Relaxed structures: Fm-3m Li2Te(111) on Fm-3m Li2S(111)

3 cells of Li2Te(111) on 4 of Li2S(111), with [11-2] along [10-1]; the film is strained by +0.8% and +0.8% in the plane and −0.3% along its normal. The learned potential PET-MAD placed the film on the substrate, for up to three pairs of terminations. DFT then relaxed up to 6 Å on each side of the interface, with the rest of the substrate held and the rest of the film rigid, and the same atoms of each slab alone.

The interface (78 Li, 24 S and 15 Te atoms), relaxed in r2SCAN+rVV10:
117
Lattice="8.0042 0 0 -4.0021 6.9318 0 0 0 50.4" pbc="T T F"
Li 0.004 0.002 7.13
Li 4.006 0.002 7.13
Li -1.997 3.468 7.13
Li 2.005 3.468 7.13
S 2.005 1.157 7.79
S 6.007 1.157 7.79
S 0.004 4.623 7.79
S 4.006 4.623 7.79
Li 0.004 2.313 8.635
Li 4.006 2.313 8.635
Li -1.997 5.779 8.635
Li 2.005 5.779 8.635
Li 2.002 1.155 10.247
Li 6.004 1.155 10.247
Li 0.001 4.621 10.247
Li 4.003 4.621 10.247
S 0.001 2.311 11.074
S 4.003 2.311 11.074
S -2 5.777 11.074
S 2.002 5.777 11.074
Li 0 0 11.874
Li 4.002 0 11.874
Li -2.001 3.466 11.874
Li 2.001 3.466 11.874
Li 0 2.311 13.508
Li 4.002 2.311 13.508
Li -2.001 5.777 13.508
Li 2.001 5.777 13.508
S 0 0 14.325
S 4.002 0 14.325
S -2.001 3.466 14.325
S 2.001 3.466 14.325
Li 2.001 1.155 15.142
Li 6.003 1.155 15.142
Li 0 4.621 15.142
Li 4.002 4.621 15.142
Li 0 0 16.776
Li 4.002 0 16.776
Li -2.001 3.466 16.776
Li 2.001 3.466 16.776
S 2.001 1.155 17.593
S 6.003 1.155 17.593
S 0 4.621 17.593
S 4.002 4.621 17.593
Li 0 2.311 18.41
Li 4.002 2.311 18.41
Li -2.001 5.777 18.41
Li 2.001 5.777 18.41
Li 2.001 1.155 20.044
Li 6.003 1.155 20.044
Li 0 4.621 20.044
Li 4.002 4.621 20.044
S -2.003 5.775 20.834
S 1.992 5.757 20.835
S 0.003 2.333 20.864
S 4.016 2.313 20.877
Li 7.983 0.013 21.621
Li 2.023 3.449 21.694
Li -1.996 3.476 21.702
Li 0.002 6.929 21.671
Li -1.983 5.781 23.234
Li 0.017 2.328 23.337
Li 1.973 5.792 23.259
Li 4.008 2.278 23.352
S 7.906 0.041 23.979
S 0.003 6.897 24.108
S 2.075 3.4 24.21
S -1.973 3.562 24.238
Li 5.932 1.243 24.935
Li 4.019 4.807 24.855
Li 1.898 0.767 24.986
Li 0.139 4.654 24.998
Li 2.469 2.883 26.491
Li -1.958 3.998 26.75
Li 2.031 6.416 27.269
Te -3.289 6.368 27.66
Te 4.717 1.829 27.752
Te 0.632 4.219 27.857
Li -0.523 1.822 28.652
Li -0.727 6.531 28.677
Li 3.477 4.157 28.817
Li -3.276 6.446 30.522
Li 4.741 1.832 30.566
Li 0.698 4.172 30.622
Te -0.605 1.829 31.475
Te 3.388 4.15 31.522
Te -0.625 6.478 31.497
Li 2.054 1.843 32.432
Li -1.948 4.154 32.432
Li 2.055 6.464 32.432
Li -0.614 1.843 34.299
Li 3.389 4.154 34.299
Li -0.614 6.464 34.299
Te 2.054 1.843 35.232
Te -1.948 4.154 35.232
Te 2.055 6.464 35.232
Li 4.723 1.843 36.166
Li 0.72 4.154 36.166
Li -3.282 6.464 36.166
Li 2.054 1.843 38.032
Li -1.948 4.154 38.032
Li 2.055 6.464 38.032
Te 4.723 1.843 38.965
Te 0.72 4.154 38.965
Te -3.282 6.464 38.965
Li -0.617 1.843 39.892
Li 3.385 4.154 39.892
Li -0.617 6.465 39.892
Li 4.729 1.846 41.746
Li 0.727 4.156 41.746
Li -3.275 6.467 41.746
Te -0.61 1.845 42.699
Te 3.392 4.155 42.699
Te -0.61 6.466 42.699
Li 2.058 1.847 43.345
Li -1.944 4.157 43.345
Li 2.058 6.468 43.345

The strained slab of Fm-3m Li2Te(111) alone (30 Li and 15 Te atoms), relaxed in r2SCAN+rVV10:
45
Lattice="8.0042 0 0 -4.0021 6.9318 0 0 0 30.24" pbc="T T F"
Li 2.064 1.844 6.987
Li -1.938 4.155 6.984
Li 2.064 6.466 6.985
Te 4.732 1.845 7.623
Te 0.73 4.155 7.623
Te -3.272 6.466 7.624
Li -0.604 1.846 8.606
Li 3.398 4.158 8.605
Li -0.603 6.468 8.606
Li 4.728 1.847 10.444
Li 0.726 4.157 10.444
Li -3.276 6.468 10.445
Te -0.608 1.848 11.381
Te 3.394 4.158 11.381
Te -0.608 6.469 11.381
Li 2.059 1.85 12.301
Li -1.943 4.16 12.301
Li 2.059 6.471 12.301
Li -0.609 1.85 14.168
Li 3.393 4.16 14.168
Li -0.609 6.471 14.168
Te 2.059 1.85 15.101
Te -1.943 4.16 15.101
Te 2.059 6.471 15.101
Li 4.727 1.85 16.034
Li 0.725 4.16 16.034
Li -3.277 6.471 16.034
Li 2.059 1.85 17.901
Li -1.943 4.16 17.901
Li 2.059 6.471 17.901
Te 4.727 1.85 18.834
Te 0.725 4.16 18.834
Te -3.277 6.471 18.834
Li -0.613 1.85 19.761
Li 3.389 4.16 19.761
Li -0.613 6.471 19.761
Li 4.734 1.852 21.615
Li 0.731 4.163 21.615
Li -3.271 6.473 21.615
Te -0.605 1.851 22.568
Te 3.397 4.162 22.568
Te -0.605 6.473 22.568
Li 2.062 1.853 23.213
Li -1.94 4.164 23.213
Li 2.062 6.475 23.213
